Tetragonal K2HCl from first principles

K2HCl was modelled from Cs2HCl (P4/mbm; itself a randomly generated crystal) by replacing Cs by K.

How was it computed?
VASP relaxed the cell in PBE, with PBE PAW potentials (H, Cl, K_sv), a 520 eV cutoff, Gaussian smearing of 0.02 eV. That geometry also served for the hybrid HSE06@PBE (GPAW). A copy was also relaxed with the machine-learned potential MACE-MPA-0.

Computing times, on virtual CPUs of a shared server
Method | k-points | One run
PBE (VASP) | 3×3×6 | not given
HSE06@PBE (GPAW) | 2×2×3 | 47 s on 2 CPUs
MACE-MPA-0 | n/a | under 1 s on 1 CPU
One run is the wall time to compute the 8-atom cell from scratch, at fixed geometry with those k-points, plus any analysis of its bands, orbitals and charges, which differs between methods.

A machine-learned potential finds that this structure, once disturbed, distorts and gains at least 37 meV per atom. The HSE06@PBE k-mesh misses a band edge, which was reached by a step of 0.16 eV along the PBE bands.

Where are the atoms?
Tetragonal, P4/mbm (No. 127), with a = 7.465 Å, c = 3.718 Å
H 2d (0, 1/2, 0)
Cl 2a (0, 0, 0)
K 4h (0.195, 0.305, 1/2)

K has 4 Cl at 3.28 and 4 H at 2.77 to 3.72 Å.

What does the calculation predict?
Property | PBE | HSE06@PBE | MACE-MPA-0
Band gap (eV) | 3.38 | 4.39 | n/a
Formation energy (eV/atom) | −0.996 | n/a | −1.068
Volume per atom (Å³) | 25.90 | n/a | 25.12
Bulk modulus (GPa) | n/a | n/a | 17
Highest TO phonon at Γ (cm⁻¹) | 687 | n/a | 734

In PBE the gap is indirect; the valence edge is mainly H s.

What is known of its stability?
At 0 K, PBE finds it unstable, with imaginary vibration at the zone centre (down to 57i cm⁻¹).